Relaxed structures from a DFT study of these cases:
- Os (P63/mmc)
- pseudomorphic Os on Ru(0001)

They can include metastable forms and reference structures, such as a clean host or a free molecule. Learned potentials proposed many of the starting structures, and made any amorphous part.

Whole layers (OsRu8), relaxed in r2SCAN+rVV10 with the first 2 atoms held:
9
Lattice="2.6966 0 0 1.3483 2.3353 0 0 0 36.9" pbc="T T F"
Ru 0 0 2
Ru 2.697 1.557 4.127
Ru 0 0 6.241
Ru 2.697 1.557 8.387
Ru 0 0 10.51
Ru 2.697 1.557 12.626
Ru 0 0 14.774
Ru 2.697 1.557 16.911
Os 0 0 18.978

Whole layers (OsRu8), relaxed in r2SCAN+rVV10 with the first 2 atoms held:
9
Lattice="2.6966 0 0 1.3483 2.3353 0 0 0 36.9" pbc="T T F"
Ru 0 0 2
Ru 2.697 1.557 4.127
Ru 1.348 2.334 6.239
Ru 2.697 1.555 8.382
Ru 1.348 2.333 10.512
Ru 2.697 1.554 12.626
Ru 1.348 2.331 14.741
Ru 2.697 1.552 16.933
Os 1.348 0.773 19.031

Whole layers (OsRu8), relaxed in PBEsol with the first 2 atoms held:
9
Lattice="2.6911 0 0 1.3456 2.3306 0 0 0 36.8247" pbc="T T F"
Ru 0 0 1.996
Ru 2.691 1.554 4.118
Ru 0 0 6.229
Ru 2.691 1.554 8.372
Ru 0 0 10.492
Ru 2.691 1.554 12.605
Ru 0 0 14.751
Ru 2.691 1.554 16.883
Os 0 0 18.951

Whole layers (OsRu8), relaxed in rev-vdW-DF2 with the first 2 atoms held:
9
Lattice="2.7103 0 0 1.3552 2.3472 0 0 0 37.0874" pbc="T T F"
Ru 0 0 2.01
Ru 2.71 1.565 4.148
Ru 0 0 6.273
Ru 2.71 1.565 8.43
Ru 0 0 10.564
Ru 2.71 1.565 12.692
Ru 0 0 14.852
Ru 2.71 1.565 16.998
Os 0 0 19.08

Whole layers (OsRu8), relaxed in RPBE with the first 2 atoms held:
9
Lattice="2.7344 0 0 1.3672 2.3681 0 0 0 37.4173" pbc="T T F"
Ru 0 0 2.028
Ru 2.734 1.579 4.184
Ru 0 0 6.325
Ru 2.734 1.579 8.5
Ru 0 0 10.651
Ru 2.734 1.579 12.795
Ru 0 0 14.973
Ru 2.734 1.579 17.14
Os 0 0 19.229

Whole layers (Os2Ru8), relaxed in r2SCAN+rVV10 with the first 2 atoms held:
10
Lattice="2.6966 0 0 1.3483 2.3353 0 0 0 36.9" pbc="T T F"
Ru 0 0 2
Ru 2.697 1.557 4.127
Ru 1.348 2.334 6.242
Ru 2.697 1.555 8.38
Ru 1.348 2.332 10.513
Ru 2.697 1.553 12.635
Ru 1.348 2.331 14.757
Ru 2.697 1.551 16.883
Os 1.348 2.329 19.083
Os 1.348 0.772 21.202

Whole layers (Os2Ru8), relaxed in r2SCAN+rVV10 with the first 2 atoms held:
10
Lattice="2.6966 0 0 1.3483 2.3353 0 0 0 36.9" pbc="T T F"
Ru 0 0 2
Ru 2.697 1.557 4.127
Ru 2.697 0.003 6.24
Ru 2.697 1.562 8.38
Ru 2.697 0.008 10.513
Ru 2.697 1.566 12.627
Ru 2.697 0.011 14.747
Ru 2.697 1.568 16.91
Os 2.697 0.011 19.055
Os 2.697 1.568 21.139

Whole layers (Os2Ru8), relaxed in PBEsol with the first 2 atoms held:
10
Lattice="2.6911 0 0 1.3456 2.3306 0 0 0 36.8247" pbc="T T F"
Ru 0 0 1.996
Ru 2.691 1.554 4.118
Ru 2.691 0.001 6.229
Ru 2.691 1.556 8.367
Ru 2.691 0.004 10.498
Ru 2.691 1.559 12.61
Ru 2.691 0.006 14.729
Ru 2.69 1.561 16.887
Os 2.69 0.007 19.03
Os 2.69 1.561 21.117

Whole layers (Os2Ru8), relaxed in rev-vdW-DF2 with the first 2 atoms held:
10
Lattice="2.7103 0 0 1.3552 2.3472 0 0 0 37.0874" pbc="T T F"
Ru 0 0 2.01
Ru 2.71 1.565 4.148
Ru 1.355 2.345 6.273
Ru 2.71 1.559 8.425
Ru 1.355 2.339 10.57
Ru 2.71 1.556 12.697
Ru 1.355 2.338 14.83
Ru 2.71 1.557 17.003
Os 1.355 2.341 19.159
Os 2.71 1.56 21.259

Whole layers (Os2Ru8), relaxed in RPBE with the first 2 atoms held:
10
Lattice="2.7344 0 0 1.3672 2.3681 0 0 0 37.4173" pbc="T T F"
Ru 0 0 2.028
Ru 2.734 1.579 4.184
Ru 2.734 0.004 6.327
Ru 2.734 1.586 8.496
Ru 2.734 0.011 10.659
Ru 2.734 1.593 12.803
Ru 2.734 0.017 14.952
Ru 2.734 1.598 17.147
Os 2.734 0.02 19.316
Os 2.734 1.599 21.421

Whole layers (Os3Ru8), relaxed in r2SCAN+rVV10 with the first 2 atoms held:
11
Lattice="2.6966 0 0 1.3483 2.3353 0 0 0 36.9" pbc="T T F"
Ru 0 0 2
Ru 2.697 1.557 4.127
Ru 2.697 0.002 6.241
Ru 2.697 1.561 8.38
Ru 2.697 0.006 10.509
Ru 2.697 1.564 12.634
Ru 2.697 0.008 14.755
Ru 2.697 1.566 16.886
Os 2.697 0.009 19.056
Os 2.697 1.566 21.216
Os 2.697 0.009 23.309

Whole layers (Os3Ru8), relaxed in r2SCAN+rVV10 with the first 2 atoms held:
11
Lattice="2.6966 0 0 1.3483 2.3353 0 0 0 36.9" pbc="T T F"
Ru 0 0 2
Ru 2.697 1.557 4.127
Ru 0 0 6.244
Ru 2.697 1.557 8.385
Ru 0 0 10.512
Ru 2.697 1.557 12.636
Ru 0 0 14.765
Ru 2.697 1.557 16.899
Os 1.348 2.335 19.035
Os 2.697 1.556 21.244
Os 1.348 0.778 23.374

Whole layers (Os3Ru8), relaxed in PBEsol with the first 2 atoms held:
11
Lattice="2.6911 0 0 1.3456 2.3306 0 0 0 36.8247" pbc="T T F"
Ru 0 0 1.996
Ru 2.691 1.554 4.118
Ru 2.691 0.002 6.229
Ru 2.691 1.558 8.366
Ru 2.691 0.006 10.492
Ru 2.691 1.56 12.614
Ru 2.691 0.007 14.733
Ru 2.691 1.561 16.861
Os 2.691 0.008 19.028
Os 2.691 1.561 21.19
Os 2.691 0.007 23.286

Whole layers (Os3Ru8), relaxed in rev-vdW-DF2 with the first 2 atoms held:
11
Lattice="2.7103 0 0 1.3552 2.3472 0 0 0 37.0874" pbc="T T F"
Ru 0 0 2.01
Ru 2.71 1.565 4.148
Ru 2.71 0.001 6.274
Ru 2.71 1.567 8.424
Ru 2.71 0.004 10.565
Ru 2.71 1.57 12.702
Ru 2.71 0.006 14.836
Ru 2.71 1.572 16.978
Os 2.71 0.008 19.16
Os 2.71 1.573 21.333
Os 2.71 0.009 23.441

Whole layers (Os3Ru8), relaxed in RPBE with the first 2 atoms held:
11
Lattice="2.7344 0 0 1.3672 2.3681 0 0 0 37.4173" pbc="T T F"
Ru 0 0 2.028
Ru 2.734 1.579 4.184
Ru 1.367 2.368 6.328
Ru 2.734 1.578 8.497
Ru 1.367 2.367 10.656
Ru 2.734 1.577 12.811
Ru 1.367 2.366 14.961
Ru 2.734 1.576 17.123
Os 1.367 2.365 19.319
Os 2.734 1.575 21.503
Os 1.367 2.364 23.618

Whole layers (OsRu8), relaxed in r2SCAN+rVV10 with the first 2 atoms held:
9
Lattice="2.6966 0 0 1.3483 2.3353 0 0 0 36.9" pbc="T T F"
Ru 0 0 2
Ru 2.697 1.557 4.127
Ru 0 0 6.242
Ru 2.697 1.557 8.385
Ru 0 0 10.507
Ru 2.697 1.557 12.623
Ru 0 0 14.78
Os 2.697 1.557 16.921
Ru 0 0 18.984

Whole layers (OsRu8), relaxed in r2SCAN+rVV10 with the first 2 atoms held:
9
Lattice="2.6966 0 0 1.3483 2.3353 0 0 0 36.9" pbc="T T F"
Ru 0 0 2
Ru 2.697 1.557 4.127
Ru 1.348 2.335 6.241
Ru 2.697 1.556 8.384
Ru 1.348 2.334 10.512
Ru 2.697 1.555 12.628
Ru 1.348 2.334 14.752
Os 2.697 1.557 16.949
Ru 1.348 0.778 19.042

Whole layers (OsRu8), relaxed in PBEsol with the first 2 atoms held:
9
Lattice="2.6911 0 0 1.3456 2.3306 0 0 0 36.8247" pbc="T T F"
Ru 0 0 1.996
Ru 2.691 1.554 4.118
Ru 0 0 6.23
Ru 2.691 1.554 8.372
Ru 0 0 10.491
Ru 2.691 1.554 12.605
Ru 0 0 14.76
Os 2.691 1.554 16.9
Ru 0 0 18.962

Whole layers (OsRu8), relaxed in rev-vdW-DF2 with the first 2 atoms held:
9
Lattice="2.7103 0 0 1.3552 2.3472 0 0 0 37.0874" pbc="T T F"
Ru 0 0 2.01
Ru 2.71 1.565 4.148
Ru 0 0 6.273
Ru 2.71 1.565 8.43
Ru 0 0 10.563
Ru 2.71 1.565 12.692
Ru 0 0 14.859
Os 2.71 1.565 17.013
Ru 0 0 19.089

Whole layers (OsRu8), relaxed in RPBE with the first 2 atoms held:
9
Lattice="2.7344 0 0 1.3672 2.3681 0 0 0 37.4173" pbc="T T F"
Ru 0 0 2.028
Ru 2.734 1.579 4.184
Ru 0 0 6.329
Ru 2.734 1.579 8.504
Ru 0 0 10.655
Ru 2.734 1.578 12.801
Ru 0 0 14.991
Os 2.734 1.579 17.157
Ru 1.367 2.368 19.243
